Relaxed point defects in SmRhO3 (Pnma)

Each is one defect in a periodic cell, named by the atoms that it adds and removes. Nearby atoms may have rearranged, and its site needn't be the most stable one. Unless it was free, the lattice is the bulk crystal's, which may come from another functional.

One interstitial H atom (HO48Rh16Sm16, charge +1), relaxed in r2SCAN:
81
Lattice="0 0 10.5944 -5.8151 -7.701 5.2972 5.8151 -7.701 5.2972" pbc="T T T"
Rh 0.005 -0.009 0.006
Sm -0.465 -1.936 2.793
O 1.116 -3.433 3.613
O -1.793 -3.422 4.356
O -0.234 -5.776 4.682
Rh -0.01 -7.698 5.309
Rh -0.009 -3.853 5.31
Sm -2.453 -5.775 5.407
Sm 3.392 -5.775 5.424
O 0.217 -1.929 5.931
O 1.798 -7.276 6.24
O 1.798 -4.275 6.241
O -4.046 -7.258 6.277
O -1.148 -7.259 7.003
O 4.695 -7.256 6.986
O -1.149 -4.292 7.003
O -2.693 -9.644 7.3
O 3.138 -9.62 7.333
Sm 0.549 -5.776 7.74
Rh -2.927 -7.77 7.942
Rh 2.918 -7.696 7.944
Rh 2.9 -11.535 7.96
Sm -0.473 -9.632 8.096
Sm -0.472 -1.919 8.097
H -1.944 -5.772 8.534
O -2.925 -5.776 8.58
O 2.706 -5.775 8.575
O 1.125 -11.11 8.914
O -4.709 -8.131 8.902
O 1.116 -8.115 8.881
O 1.116 -3.436 8.882
O -1.787 -11.128 9.629
O -1.81 -8.157 9.638
O 4.035 -8.126 9.632
O -1.81 -3.395 9.639
O -0.335 -5.775 9.875
O -0.208 -13.476 9.988
Sm 2.432 -9.601 10.426
Sm -3.385 -9.647 10.468
Rh 0.005 -11.542 10.6
Rh -0.019 -7.69 10.564
Rh 5.809 -7.706 10.599
Rh -0.019 -3.861 10.565
Sm 3.39 -5.774 10.743
Sm -2.443 -5.775 10.942
O 0.231 -9.608 11.215
O 0.23 -1.942 11.216
O 1.767 -7.253 11.536
O 1.766 -4.297 11.537
O 1.769 -11.991 11.573
O -4.056 -7.278 11.577
O -1.12 -11.995 12.283
O -1.123 -7.274 12.292
O 4.682 -7.274 12.283
O -1.123 -4.277 12.292
O -2.678 -9.632 12.63
O 3.123 -9.607 12.597
Sm 0.453 -13.476 13.08
Sm 0.488 -5.776 13.112
Rh -2.898 -11.556 13.242
Rh 2.888 -11.481 13.239
Rh 2.897 -7.699 13.236
Rh 2.896 -3.852 13.236
Rh -2.915 -7.716 13.257
Sm -0.466 -9.614 13.386
O -3.148 -5.775 13.839
O 2.696 -5.775 13.857
O 1.104 -11.123 14.198
O -4.69 -8.142 14.211
O 1.116 -8.119 14.207
O -1.781 -11.125 14.93
O 4.028 -8.126 14.927
O -1.794 -8.13 14.951
O -0.19 -13.477 15.258
Sm -3.385 -9.652 15.724
Sm 2.429 -9.606 15.765
Rh -0.007 -11.545 15.896
O 0.217 -9.622 16.525
O 1.759 -11.972 16.875
O -1.133 -11.976 17.58
Sm 0.44 -13.476 18.408

One interstitial H atom (HO48Rh16Sm16, charge -1), loosely relaxed in r2SCAN:
81
Lattice="0 0 10.5944 -5.8151 -7.701 5.2972 5.8151 -7.701 5.2972" pbc="T T T"
Sm -0.454 -1.938 2.756
O 1.127 -3.428 3.61
O -1.773 -3.459 4.338
O -0.194 -5.794 4.677
Rh 0.002 -7.721 5.327
Rh 0.012 -3.859 5.305
Rh -0.009 -0.025 5.297
Sm -2.387 -5.779 5.462
Sm 3.321 -5.761 5.458
O -4.3 -7.039 5.905
O 0.227 -1.94 5.933
O 1.758 -7.263 6.293
O 1.766 -4.286 6.291
H -3.881 -7.613 6.722
O 4.662 -7.264 6.916
O -1.084 -7.291 7.04
O -1.11 -4.29 7.01
O -2.683 -9.658 7.316
O 3.144 -9.644 7.329
Rh 2.915 -7.713 7.948
Sm 0.469 -5.798 7.866
Rh -2.894 -11.564 7.959
Rh -2.871 -7.739 8.021
Rh -2.916 -3.871 7.954
Rh 2.908 -3.855 7.956
Sm -0.501 -1.975 8.091
Sm -0.496 -9.582 8.159
O -3.148 -5.786 8.593
O 2.696 -5.787 8.578
O 1.121 -11.121 8.904
O -4.741 -8.118 8.879
O 1.12 -3.446 8.918
O 1.153 -8.141 8.972
O 4.063 -8.18 9.609
O -1.794 -11.111 9.653
O -1.803 -3.5 9.668
O -0.376 -13.453 9.838
O -1.626 -8.2 9.871
O -0.169 -5.818 10.059
Sm 2.463 -9.659 10.434
Sm -3.367 -9.58 10.44
Rh -0.008 -11.573 10.59
Rh -0.002 -3.859 10.611
Rh 0.081 -7.749 10.734
Sm -2.396 -5.849 10.729
Sm 3.388 -5.767 10.755
O 0.197 -1.883 11.153
O 0.311 -9.686 11.305
O 1.794 -12 11.547
O -4.005 -7.319 11.528
O 1.807 -4.24 11.545
O 1.868 -7.222 11.59
O -1.135 -11.998 12.286
O 4.68 -7.287 12.291
O -1.123 -4.303 12.295
O -1.076 -7.317 12.403
O -2.677 -9.637 12.628
O 3.129 -9.647 12.596
Sm 0.465 -13.483 13.104
Sm 0.5 -5.781 13.101
Rh 2.904 -7.731 13.25
Rh -2.91 -3.877 13.246
Rh -2.915 -7.715 13.261
Sm -0.476 -9.618 13.421
O -3.145 -5.79 13.891
O 2.675 -5.802 13.888
O -4.741 -8.161 14.111
O 1.105 -11.156 14.195
O 1.133 -8.174 14.225
O -1.776 -11.112 14.942
O 3.927 -8.273 14.903
O -1.836 -8.102 15.006
O -0.228 -13.492 15.274
Sm -3.393 -9.654 15.744
Rh 5.672 -7.681 15.722
Sm 2.407 -9.704 15.767
Rh -0.001 -11.566 15.909
O 0.212 -9.646 16.564
O 1.793 -12.026 16.846
O -1.126 -12.009 17.587
Sm 0.478 -13.508 18.351

One interstitial H atom (HO48Rh16Sm16, atomic moments summing to 1 μB), loosely relaxed in r2SCAN:
81
Lattice="0 0 10.5944 -5.8151 -7.701 5.2972 5.8151 -7.701 5.2972" pbc="T T T"
Rh -2.913 -3.87 2.663
Sm -0.493 -1.961 2.805
O 1.128 -3.423 3.606
O -1.796 -3.465 4.365
O -0.218 -5.783 4.669
Rh 0.017 -7.705 5.302
Rh 0.006 -3.86 5.301
Rh -0.001 -0.023 5.293
Sm 3.352 -5.766 5.427
Sm -2.394 -5.804 5.465
O 0.227 -1.94 5.921
O -4.199 -7.318 6.214
O 1.783 -7.26 6.265
O 1.787 -4.275 6.258
H -4.337 -8.063 6.844
O 4.678 -7.272 6.949
O -1.063 -7.252 7.002
O -1.121 -4.299 6.992
O -2.691 -9.595 7.306
O 3.129 -9.643 7.329
Sm 0.489 -5.775 7.841
Rh -2.895 -11.532 7.94
Rh 2.913 -7.707 7.941
Rh -2.806 -7.67 8.043
Rh -2.91 -3.862 7.95
Sm -0.472 -9.611 8.114
Sm -0.49 -1.95 8.081
O -3.147 -5.753 8.615
O 2.713 -5.784 8.576
O 1.128 -11.125 8.911
O -4.702 -8.116 8.876
O 1.14 -8.136 8.937
O 1.115 -3.453 8.897
O -1.78 -11.11 9.636
O 4.049 -8.161 9.619
O -1.785 -3.44 9.648
O -1.679 -8.185 9.775
O -0.29 -13.466 9.892
O -0.203 -5.795 10.017
Sm -3.369 -9.612 10.446
Sm 2.451 -9.633 10.44
Rh 0.002 -11.569 10.591
Rh 0.002 -3.85 10.608
Rh 0.046 -7.726 10.667
Sm -2.413 -5.804 10.762
Sm 3.387 -5.773 10.755
O 0.221 -1.895 11.206
O 0.282 -9.662 11.263
O -4.016 -7.299 11.539
O 1.808 -4.244 11.535
O 1.759 -12.081 11.579
O 1.833 -7.24 11.559
O -1.132 -11.995 12.275
O -1.097 -7.287 12.346
O 4.699 -7.289 12.29
O -1.116 -4.28 12.304
O -2.668 -9.634 12.623
O 3.128 -9.636 12.599
Sm 0.495 -5.776 13.096
Sm 0.433 -13.456 13.156
Rh -2.899 -11.561 13.235
Rh 2.909 -7.709 13.23
Rh -2.909 -7.711 13.254
Sm -0.459 -9.61 13.397
O -3.146 -5.792 13.899
O 2.69 -5.772 13.852
O 1.119 -11.134 14.201
O -4.695 -8.179 14.174
O 1.134 -8.139 14.193
O -1.753 -11.129 14.918
O 3.963 -8.184 14.898
O -1.819 -8.11 14.986
O -0.224 -13.483 15.307
Sm -3.367 -9.697 15.691
Sm 2.429 -9.655 15.755
Rh 5.718 -7.698 15.788
Rh 0.012 -11.55 15.907
O 0.23 -9.628 16.533
O 1.794 -11.997 16.856
O -1.117 -11.975 17.586
Sm 0.476 -13.489 18.361
